Relaxed structures from a DFT study of a vacancy of C next to interstitial H in C (Fd-3m)

They can include metastable forms and reference structures, such as a clean host or a free molecule. Learned potentials proposed many of the starting structures, and made any amorphous part.

A periodic cell (C255H, charge +1), relaxed in DD-r2SCAN (17.3% exact exchange):
256
Lattice="-7.0913 7.0913 7.0913 7.0913 -7.0913 7.0913 7.0913 7.0913 -7.0913" pbc="T T T"
C 6.205 6.205 -6.205
C 7.09 5.318 -5.318
C 5.318 7.09 -5.318
C 6.204 4.431 -4.431
C 4.431 6.204 -4.432
C 7.977 6.204 -4.431
C 7.089 3.545 -3.545
C 10.631 3.55 -3.543
C 5.317 5.317 -3.546
C 8.862 5.319 -3.545
C 3.545 7.09 -3.545
C 7.091 7.089 -3.546
C 9.747 2.661 -2.657
C 4.429 4.431 -2.66
C 7.976 4.432 -2.659
C 6.204 6.204 -2.66
C 4.433 7.975 -2.658
C 2.664 9.741 -2.653
C 7.089 1.771 -1.773
C 10.632 1.775 -1.769
C 5.314 3.543 -1.776
C 8.861 3.547 -1.771
C 3.54 5.316 -1.776
C 7.088 5.317 -1.775
C 1.771 7.09 -1.772
C 5.317 7.089 -1.774
C 3.548 8.858 -1.769
C 1.778 10.621 -1.756
C 6.204 0.886 -0.886
C 9.748 0.887 -0.884
C 13.294 0.886 -0.884
C 0.886 2.659 -0.885
C 4.429 2.657 -0.887
C 7.977 2.658 -0.886
C 11.521 2.66 -0.884
C 2.656 4.431 -0.888
C 6.201 4.431 -0.889
C 0.885 6.204 -0.886
C 4.424 6.205 -0.892
C 7.975 6.205 -0.888
C 2.658 7.975 -0.884
C 6.203 7.978 -0.887
C 0.888 9.743 -0.878
C 0 -0.001 0.001
C 3.546 -0.002 0.002
C 7.091 0 0.002
C 10.635 0.001 0.002
C 1.771 1.77 0
C 5.316 1.77 -0.001
C 8.862 1.774 0.003
C 12.407 1.774 0.003
C -0.003 3.546 0.002
C 3.541 3.543 -0.002
C 7.084 3.539 -0.007
C 10.633 3.547 0.004
C 1.77 5.317 0
C 5.3 5.314 -0.016
C 8.856 5.322 -0.001
C -0.001 7.09 0.001
C 3.542 7.09 0
C 7.088 7.088 -0.007
C 1.772 8.859 0.005
C 5.318 8.863 0.002
C 0.002 10.637 0.001
C 2.659 -0.887 0.888
C 6.207 -0.887 0.89
C 9.75 -0.886 0.887
C 0.886 0.885 0.887
C 4.431 0.885 0.887
C 7.977 0.887 0.888
C 11.522 0.886 0.888
C -0.887 2.659 0.888
C 2.657 2.657 0.886
C 6.203 2.658 0.887
C 9.748 2.661 0.89
C 0.885 4.431 0.887
C 4.427 4.431 0.884
C 7.979 4.445 0.898
C -0.887 6.204 0.888
C 2.657 6.204 0.887
C 6.195 6.209 0.881
C 0.885 7.975 0.889
C 4.428 7.978 0.887
C 2.658 9.749 0.89
C -0.886 9.751 0.887
C 0.886 11.523 0.888
C 6.987 5.253 1.671
C 3.545 -1.773 1.775
C 7.091 -1.772 1.775
C 10.636 -1.772 1.773
C 1.772 -0.001 1.773
C 5.318 0 1.774
C 8.863 0 1.774
C 0 1.772 1.773
C 3.544 1.772 1.772
C 7.091 1.773 1.775
C 10.637 1.772 1.776
C -1.773 3.544 1.776
C 1.771 3.545 1.773
C 5.31 3.539 1.767
C 8.865 3.547 1.786
C -0.001 5.318 1.774
C 3.542 5.318 1.772
C -1.772 7.09 1.775
C 1.771 7.09 1.775
C 5.309 7.092 1.773
C -0.001 8.863 1.774
C 3.542 8.864 1.775
C 1.771 10.636 1.775
C 2.657 -2.658 2.661
C 6.204 -2.658 2.661
C 9.749 -2.659 2.659
C 4.431 -0.886 2.66
C 7.977 -0.887 2.661
C -0.885 0.883 2.66
C 2.658 0.886 2.66
C 6.205 0.887 2.66
C 9.75 0.885 2.661
C -2.651 2.65 2.663
C 0.886 2.658 2.659
C 4.43 2.659 2.661
C 7.979 2.659 2.662
C -0.886 4.431 2.661
C 2.657 4.432 2.659
C 6.213 4.446 2.664
C -2.658 6.202 2.663
C 0.885 6.204 2.661
C 4.428 6.206 2.659
C -0.887 7.977 2.66
C 2.657 7.978 2.661
C 6.195 7.983 2.656
C -2.661 9.75 2.663
C 0.885 9.75 2.661
C 4.424 9.757 2.66
C 7.088 -3.543 3.547
C 5.317 -1.772 3.548
C 8.862 -1.773 3.546
C 3.545 0 3.546
C 7.091 0 3.547
C -1.768 1.767 3.547
C 1.773 1.773 3.545
C 5.32 1.774 3.545
C 8.866 1.77 3.549
C 0.001 3.544 3.547
C 3.546 3.547 3.544
C 7.102 3.549 3.547
C -1.77 5.315 3.55
C 1.772 5.318 3.546
C 5.317 5.323 3.542
C -3.546 7.077 3.55
C -0.001 7.09 3.547
C 3.542 7.092 3.547
C -1.775 8.861 3.546
C 1.77 8.864 3.547
C -3.527 3.527 3.552
C 6.987 7.193 3.611
C 5.3 8.881 3.55
C 6.201 -4.429 4.434
C 4.429 -2.658 4.434
C 7.976 -2.659 4.433
C 2.658 -0.886 4.432
C 6.204 -0.887 4.433
C 9.748 -0.887 4.431
C 0.886 0.886 4.431
C 4.433 0.887 4.431
C 7.977 0.885 4.433
C -0.884 2.657 4.433
C 2.659 2.661 4.431
C 6.207 2.662 4.431
C -2.65 4.425 4.439
C 0.886 4.433 4.432
C 4.433 4.434 4.431
C -0.886 6.204 4.434
C 2.657 6.205 4.433
C 6.213 6.201 4.419
C -2.662 7.975 4.432
C 0.885 7.977 4.433
C 4.427 7.98 4.434
C -0.888 9.749 4.432
C 7.994 4.413 4.452
C -4.41 6.185 4.456
C 7.084 -5.311 5.326
C 5.314 -3.542 5.322
C 8.861 -3.547 5.318
C 3.542 -1.772 5.32
C 7.089 -1.773 5.32
C 1.772 0 5.316
C 5.319 0.003 5.318
C 0 1.772 5.317
C 3.549 1.777 5.313
C 7.093 1.773 5.319
C -1.768 3.542 5.323
C 1.775 3.549 5.316
C 5.321 3.549 5.316
C -3.527 5.313 5.338
C 0.001 5.318 5.32
C 3.546 5.32 5.317
C 7.102 5.318 5.315
C -5.318 7.079 5.317
C -1.773 7.088 5.32
C 1.771 7.092 5.32
C 5.31 7.097 5.325
C -3.549 8.86 5.317
C 2.656 -2.658 6.208
C 6.203 -2.659 6.207
C 4.431 -0.89 6.206
C 2.659 0.889 6.201
C 6.205 0.886 6.205
C -2.658 2.657 6.208
C 0.883 2.663 6.202
C 4.433 2.661 6.204
C -4.427 4.426 6.214
C -0.884 4.431 6.208
C 2.659 4.434 6.204
C 6.207 4.434 6.203
C -6.204 6.202 6.206
C -2.651 6.201 6.215
C 0.886 6.205 6.206
C 4.43 6.204 6.206
C -4.435 7.974 6.203
C 5.317 -1.773 7.095
C 3.556 0.015 7.08
C 1.785 1.792 7.073
C 5.323 1.776 7.088
C -3.543 3.542 7.097
C 0 3.547 7.093
C 3.549 3.551 7.087
C -5.317 5.316 7.094
C -1.768 5.318 7.098
C 1.773 5.32 7.092
C 5.32 5.319 7.09
C 4.429 -2.658 7.981
C 2.638 -0.897 7.997
C 0.873 0.882 7.983
C 4.434 0.887 7.978
C -0.888 2.66 7.978
C 2.659 2.663 7.976
C -2.658 4.432 7.981
C 0.886 4.433 7.978
C 4.433 4.433 7.978
C 1.868 0.124 8.74
C 3.556 1.784 8.849
C 3.546 -1.776 8.879
C -0.003 1.78 8.868
C -1.774 3.547 8.867
C 1.772 3.548 8.864
C 5.318 3.546 8.862
C 2.682 -2.683 9.771
C 2.637 0.867 9.762
C 0.884 2.661 9.751
H 1.242 -1.231 10.095
C 1.765 1.774 10.634
C 3.542 3.544 10.636
C 1.851 -1.843 10.708
C 0.887 0.875 11.511
C 2.656 2.656 11.522

A periodic cell (C255H, net moment 1 μB), relaxed in DD-r2SCAN (17.3% exact exchange):
256
Lattice="-7.0913 7.0913 7.0913 7.0913 -7.0913 7.0913 7.0913 7.0913 -7.0913" pbc="T T T"
C 7.09 7.091 -7.089
C 6.204 6.205 -6.204
C 7.09 5.318 -5.317
C 5.317 7.091 -5.317
C 6.204 4.432 -4.432
C 4.43 6.204 -4.432
C 7.09 3.545 -3.545
C 5.317 5.318 -3.546
C 3.544 7.091 -3.545
C 6.203 2.658 -2.66
C 9.748 2.661 -2.658
C 4.429 4.431 -2.66
C 7.976 4.432 -2.659
C 6.203 6.204 -2.66
C 4.432 7.976 -2.659
C 2.662 9.746 -2.654
C 7.09 1.772 -1.773
C 10.632 1.775 -1.77
C 5.315 3.544 -1.775
C 8.862 3.547 -1.772
C 3.54 5.317 -1.776
C 7.09 5.319 -1.774
C 1.771 7.091 -1.773
C 5.316 7.09 -1.774
C 3.547 8.861 -1.77
C 1.775 10.626 -1.758
C 6.204 0.886 -0.886
C 9.747 0.888 -0.883
C 13.292 0.887 -0.882
C 0.885 2.66 -0.883
C 4.43 2.658 -0.887
C 7.977 2.658 -0.888
C 2.656 4.431 -0.888
C 6.201 4.432 -0.89
C 0.885 6.204 -0.886
C 4.424 6.205 -0.893
C 2.658 7.976 -0.885
C 0.888 9.745 -0.879
C 0.886 13.295 -0.885
C 3.546 -0.001 0.002
C 7.091 0 0.002
C 10.632 0.001 0.005
C 1.771 1.772 0.001
C 5.317 1.772 0
C 8.862 1.775 0.003
C 12.407 1.774 0.003
C -0.001 3.547 0.002
C 3.542 3.544 -0.001
C 7.088 3.541 -0.007
C 1.771 5.318 0
C 5.303 5.319 -0.014
C 0 7.091 0
C 3.542 7.09 0
C 1.772 8.861 0.004
C 5.318 8.863 0.001
C 0 10.637 0.002
C 2.659 -0.887 0.888
C 6.207 -0.887 0.89
C 9.748 -0.886 0.889
C 0.885 0.886 0.887
C 4.431 0.886 0.887
C 7.976 0.888 0.888
C 11.52 0.887 0.889
C -0.888 2.66 0.888
C 2.657 2.658 0.886
C 6.203 2.66 0.887
C 9.747 2.663 0.89
C 0.885 4.432 0.887
C 4.427 4.432 0.884
C 7.978 4.445 0.892
C -0.887 6.205 0.887
C 2.657 6.204 0.887
C 6.196 6.209 0.879
C 0.886 7.976 0.889
C 4.429 7.977 0.887
C 2.658 9.749 0.889
C -0.886 9.751 0.887
C 0.886 11.523 0.888
C 6.996 5.257 1.679
C 3.545 -1.773 1.775
C 7.092 -1.773 1.775
C 10.635 -1.773 1.774
C 1.772 0 1.774
C 5.319 0 1.774
C 8.862 0 1.775
C -0.001 1.772 1.774
C 3.544 1.772 1.773
C 7.091 1.775 1.774
C 10.636 1.774 1.775
C -1.773 3.545 1.775
C 1.772 3.545 1.773
C 5.31 3.541 1.772
C 8.863 3.552 1.782
C -0.001 5.318 1.774
C 3.543 5.319 1.773
C -1.772 7.091 1.773
C 1.771 7.09 1.774
C 5.312 7.091 1.773
C -0.001 8.864 1.774
C 3.543 8.864 1.774
C -1.772 10.638 1.773
C 1.772 10.637 1.774
C 2.657 -2.658 2.66
C 6.204 -2.66 2.66
C 9.749 -2.661 2.659
C 0.886 -0.886 2.66
C 4.432 -0.886 2.66
C 7.977 -0.887 2.66
C -0.886 0.885 2.66
C 2.658 0.886 2.659
C 6.205 0.888 2.66
C 9.749 0.887 2.661
C -2.654 2.654 2.662
C 0.886 2.659 2.659
C 4.429 2.658 2.66
C 7.978 2.663 2.661
C -0.886 4.432 2.66
C 2.658 4.432 2.659
C 6.209 4.445 2.661
C -2.659 6.203 2.661
C 0.885 6.205 2.66
C 4.429 6.206 2.659
C -0.887 7.977 2.66
C 2.657 7.978 2.661
C 6.196 7.979 2.66
C -2.658 9.752 2.659
C 0.885 9.75 2.66
C 4.425 9.755 2.661
C 3.541 -3.542 3.547
C 7.09 -3.547 3.546
C 1.771 -1.772 3.546
C 5.318 -1.773 3.546
C 8.862 -1.774 3.545
C 0 -0.001 3.545
C 3.546 0.001 3.545
C 7.091 0 3.546
C -1.77 1.769 3.546
C 1.772 1.773 3.545
C 5.319 1.775 3.545
C 8.865 1.773 3.548
C -3.533 3.534 3.549
C 0 3.545 3.546
C 3.544 3.547 3.545
C 7.099 3.552 3.547
C -1.771 5.317 3.548
C 1.771 5.319 3.546
C 5.316 5.323 3.546
C -3.547 7.082 3.547
C -0.001 7.091 3.547
C 3.542 7.092 3.547
C -1.774 8.863 3.546
C 1.771 8.864 3.547
C 5.303 8.876 3.547
C 6.981 7.177 3.63
C 6.201 -4.431 4.434
C 4.43 -2.658 4.433
C 7.976 -2.661 4.432
C 2.659 -0.886 4.432
C 6.206 -0.886 4.431
C 9.747 -0.887 4.431
C 0.886 0.886 4.431
C 4.433 0.888 4.431
C 7.977 0.887 4.432
C -0.885 2.658 4.433
C 2.659 2.661 4.431
C 6.207 2.663 4.431
C -2.653 4.428 4.438
C 0.886 4.433 4.431
C 4.431 4.434 4.432
C 7.991 4.421 4.449
C -0.886 6.204 4.434
C 2.657 6.205 4.433
C 6.198 6.207 4.436
C -2.661 7.975 4.431
C 0.885 7.977 4.433
C 4.425 7.979 4.435
C -4.412 6.191 4.454
C 7.088 -5.313 5.328
C 5.316 -3.544 5.321
C 8.862 -3.548 5.318
C 3.545 -1.772 5.318
C 7.09 -1.773 5.319
C 1.773 0.001 5.316
C 5.322 0.001 5.315
C 0 1.773 5.317
C 3.547 1.775 5.316
C 7.092 1.774 5.319
C -1.769 3.543 5.322
C 1.772 3.549 5.316
C 5.319 3.548 5.318
C -3.53 5.316 5.336
C 0 5.318 5.32
C 3.543 5.319 5.32
C 7.096 5.319 5.32
C -5.318 7.082 5.319
C -1.773 7.09 5.32
C 1.771 7.092 5.32
C 5.303 7.092 5.333
C -3.548 8.861 5.317
C 4.429 -4.431 6.207
C 2.657 -2.657 6.206
C 6.204 -2.659 6.206
C 0.885 -0.885 6.204
C 4.437 -0.886 6.199
C -0.887 0.886 6.204
C 2.661 0.888 6.2
C 6.206 0.887 6.204
C -2.658 2.657 6.208
C 0.886 2.664 6.199
C 4.433 2.66 6.204
C -4.428 4.428 6.213
C -0.885 4.431 6.208
C 2.658 4.433 6.205
C 6.205 4.434 6.205
C -2.652 6.203 6.214
C 0.886 6.205 6.206
C 4.425 6.205 6.212
C -4.435 7.975 6.204
C 3.543 -3.543 7.094
C 1.771 -1.769 7.09
C 5.319 -1.772 7.092
C -0.001 0 7.087
C 3.558 0 7.078
C 1.773 1.784 7.077
C 5.32 1.774 7.09
C -3.544 3.543 7.096
C 0 3.545 7.092
C 3.546 3.547 7.09
C -5.318 5.317 7.094
C -1.769 5.318 7.097
C 1.772 5.319 7.093
C 5.317 5.319 7.093
C 4.43 -2.658 7.98
C 2.661 -0.885 7.972
C 0.885 0.887 7.97
C 4.435 0.887 7.976
C -0.886 2.657 7.98
C 2.659 2.661 7.976
C -2.658 4.431 7.981
C 0.886 4.431 7.979
C 4.432 4.432 7.978
C 1.856 0.085 8.756
C 3.545 -1.772 8.87
C 0.001 1.769 8.866
C 3.553 1.778 8.862
C -1.773 3.545 8.866
C 1.772 3.544 8.864
C 2.653 0.877 9.748
C 2.675 -2.671 9.765
C 0.884 2.655 9.75
H 1.23 -1.194 10.096
C 1.766 1.765 10.632
C 3.543 3.543 10.636
C 1.839 -1.828 10.704
C 0.883 0.877 11.519
C 2.655 2.654 11.521

A periodic cell (C255H, charge -1, net moment 2 μB), relaxed in DD-r2SCAN (17.3% exact exchange):
256
Lattice="-7.0913 7.0913 7.0913 7.0913 -7.0913 7.0913 7.0913 7.0913 -7.0913" pbc="T T T"
C 6.204 6.205 -6.206
C 7.091 5.319 -5.318
C 5.318 7.091 -5.319
C 6.205 4.433 -4.432
C 4.431 6.204 -4.432
C 7.09 3.546 -3.545
C 5.317 5.318 -3.546
C 3.545 7.09 -3.546
C 9.748 2.661 -2.658
C 4.429 4.431 -2.66
C 7.976 4.433 -2.658
C 6.204 6.204 -2.659
C 4.433 7.975 -2.658
C 2.663 9.743 -2.653
C 10.634 1.774 -1.771
C 5.316 3.545 -1.774
C 8.862 3.546 -1.771
C 3.54 5.318 -1.776
C 7.09 5.319 -1.772
C 1.771 7.09 -1.772
C 5.317 7.09 -1.773
C 3.547 8.859 -1.77
C 1.773 10.62 -1.755
C 6.203 0.886 -0.887
C 9.748 0.888 -0.885
C 0.884 2.662 -0.884
C 4.429 2.658 -0.887
C 7.975 2.657 -0.888
C 2.656 4.431 -0.888
C 6.202 4.432 -0.888
C 0.885 6.204 -0.886
C 4.424 6.203 -0.893
C 2.658 7.975 -0.884
C 0.888 9.742 -0.877
C 3.545 -0.001 0.001
C 7.091 0.001 0.001
C 10.634 0 0.002
C 1.771 1.772 -0.001
C 5.317 1.772 0
C 8.862 1.774 0.001
C -0.001 3.547 0.002
C 3.543 3.545 -0.001
C 7.092 3.541 -0.005
C 1.771 5.318 0
C 5.305 5.323 -0.011
C -0.002 7.091 0.001
C 3.543 7.09 0
C 1.771 8.859 0.006
C 0 10.636 0.001
C 2.658 -0.887 0.887
C 6.206 -0.886 0.89
C 9.749 -0.886 0.888
C 0.885 0.886 0.886
C 4.43 0.886 0.887
C 7.976 0.888 0.888
C 11.521 0.887 0.887
C -0.888 2.66 0.887
C 2.657 2.658 0.886
C 6.203 2.66 0.887
C 9.746 2.663 0.89
C 0.885 4.433 0.888
C 4.429 4.432 0.885
C 7.969 4.445 0.895
C -0.889 6.205 0.888
C 2.658 6.204 0.887
C 6.2 6.201 0.883
C 0.885 7.975 0.89
C 4.432 7.976 0.888
C 2.658 9.748 0.89
C -0.887 9.751 0.887
C 0.886 11.523 0.887
C 7.017 5.276 1.7
C 3.545 -1.772 1.774
C 7.091 -1.773 1.774
C 10.636 -1.773 1.773
C 1.771 -0.001 1.773
C 5.318 0.001 1.774
C 8.863 0 1.774
C -0.001 1.772 1.773
C 3.543 1.771 1.773
C 7.091 1.775 1.774
C 10.636 1.773 1.774
C -1.774 3.545 1.774
C 1.772 3.546 1.773
C 5.312 3.541 1.775
C 8.862 3.552 1.782
C -0.001 5.319 1.774
C 3.545 5.319 1.773
C 1.771 7.09 1.774
C 5.318 7.092 1.773
C -0.002 8.863 1.774
C 3.543 8.864 1.774
C -1.772 10.639 1.773
C 1.771 10.637 1.774
C 2.656 -2.657 2.661
C 6.204 -2.659 2.661
C 9.749 -2.66 2.659
C 0.885 -0.887 2.66
C 4.431 -0.886 2.66
C 7.977 -0.886 2.66
C -0.885 0.884 2.66
C 2.657 0.886 2.659
C 6.204 0.888 2.66
C 9.75 0.886 2.66
C -2.652 2.651 2.663
C 0.886 2.659 2.659
C 4.428 2.657 2.658
C 7.978 2.662 2.661
C -0.887 4.432 2.66
C 2.659 4.433 2.659
C 6.211 4.445 2.652
C 0.885 6.205 2.66
C 4.434 6.206 2.658
C -0.889 7.977 2.66
C 2.658 7.977 2.661
C -2.658 9.753 2.658
C 0.885 9.75 2.66
C 3.54 -3.542 3.546
C 7.09 -3.546 3.546
C 1.771 -1.772 3.546
C 5.317 -1.772 3.547
C 8.862 -1.773 3.545
C 0 -0.001 3.546
C 3.545 0 3.546
C 7.091 0 3.546
C -1.769 1.768 3.546
C 1.772 1.773 3.546
C 5.318 1.774 3.546
C 8.864 1.772 3.548
C -3.53 3.529 3.548
C 0 3.546 3.546
C 3.546 3.546 3.545
C 7.099 3.552 3.546
C -1.773 5.317 3.548
C 1.772 5.319 3.545
C 5.323 5.322 3.542
C -0.001 7.091 3.546
C 3.545 7.092 3.546
C -1.775 8.863 3.546
C 1.771 8.864 3.547
C 6.202 -4.43 4.433
C 4.429 -2.658 4.434
C 7.976 -2.66 4.432
C 2.658 -0.886 4.433
C 6.205 -0.886 4.432
C 9.747 -0.888 4.43
C 0.886 0.886 4.433
C 4.432 0.888 4.432
C 7.977 0.886 4.433
C -0.885 2.657 4.433
C 2.659 2.661 4.431
C 6.207 2.663 4.43
C -2.653 4.427 4.438
C 0.886 4.434 4.43
C 4.435 4.435 4.429
C -0.887 6.204 4.433
C 2.659 6.206 4.432
C 6.211 6.213 4.42
C -2.664 7.974 4.43
C 0.885 7.977 4.432
C 4.429 7.98 4.433
C -0.889 9.749 4.432
C 7.996 4.413 4.452
C -4.414 6.186 4.452
C 7.092 -5.313 5.324
C 5.316 -3.544 5.32
C 8.862 -3.547 5.318
C 3.544 -1.772 5.32
C 7.09 -1.773 5.319
C 1.771 0 5.319
C 5.319 0 5.317
C 0 1.773 5.318
C 3.545 1.774 5.317
C 7.091 1.773 5.32
C -1.769 3.543 5.321
C 1.772 3.55 5.315
C 5.32 3.548 5.317
C -3.53 5.317 5.336
C 0 5.319 5.319
C 3.546 5.32 5.318
C 7.099 5.319 5.313
C -1.774 7.09 5.32
C 1.772 7.092 5.319
C 5.312 7.089 5.324
C -3.549 8.862 5.317
C -0.001 8.862 5.317
C 6.203 -6.205 6.205
C 4.429 -4.431 6.207
C 2.655 -2.656 6.209
C 6.202 -2.658 6.207
C 0.884 -0.885 6.208
C 4.433 -0.885 6.203
C -0.886 0.885 6.206
C 2.658 0.888 6.204
C 6.204 0.887 6.205
C -2.658 2.657 6.208
C 0.887 2.666 6.199
C 4.432 2.661 6.204
C -4.428 4.427 6.213
C -0.885 4.432 6.208
C 2.659 4.434 6.204
C 6.207 4.435 6.201
C -2.652 6.202 6.214
C 0.886 6.205 6.206
C 4.428 6.206 6.207
C -4.436 7.974 6.201
C 5.317 -5.318 7.092
C 3.542 -3.543 7.094
C 1.768 -1.769 7.097
C 5.316 -1.772 7.093
C -0.002 0.001 7.093
C 3.549 -0.002 7.087
C -1.773 1.772 7.093
C 1.767 1.785 7.08
C 5.318 1.773 7.091
C -3.544 3.543 7.096
C 0 3.547 7.091
C 3.545 3.547 7.091
C -5.318 5.317 7.093
C -1.769 5.319 7.097
C 1.772 5.319 7.092
C 5.318 5.319 7.09
C 4.427 -2.656 7.981
C 2.645 -0.879 7.986
C 0.889 0.891 7.974
C 4.431 0.887 7.978
C -0.886 2.659 7.98
C 2.658 2.661 7.976
C -2.658 4.432 7.981
C 0.886 4.432 7.978
C 4.432 4.433 7.977
C 1.814 0.073 8.792
C 3.538 -1.772 8.873
C 5.316 -0.001 8.865
C -0.002 1.772 8.864
C 3.549 1.778 8.867
C -1.774 3.547 8.866
C 1.771 3.545 8.864
C 2.645 0.879 9.743
C 0.884 2.656 9.75
C 2.678 -2.679 9.77
C 4.428 -0.888 9.752
C -0.892 0.891 9.755
C -2.667 2.666 9.753
H 1.232 -1.233 10.098
C 3.538 -0.009 10.637
C -1.786 1.785 10.633
C 1.768 1.768 10.634
C 3.544 3.545 10.636
C 1.846 -1.847 10.711
C -0.074 0.073 10.679
C 0.877 0.879 11.511
C 2.655 2.656 11.52
C 1.771 -0.009 12.404
C 0.887 -0.888 13.293
C 0 -0.001 14.181
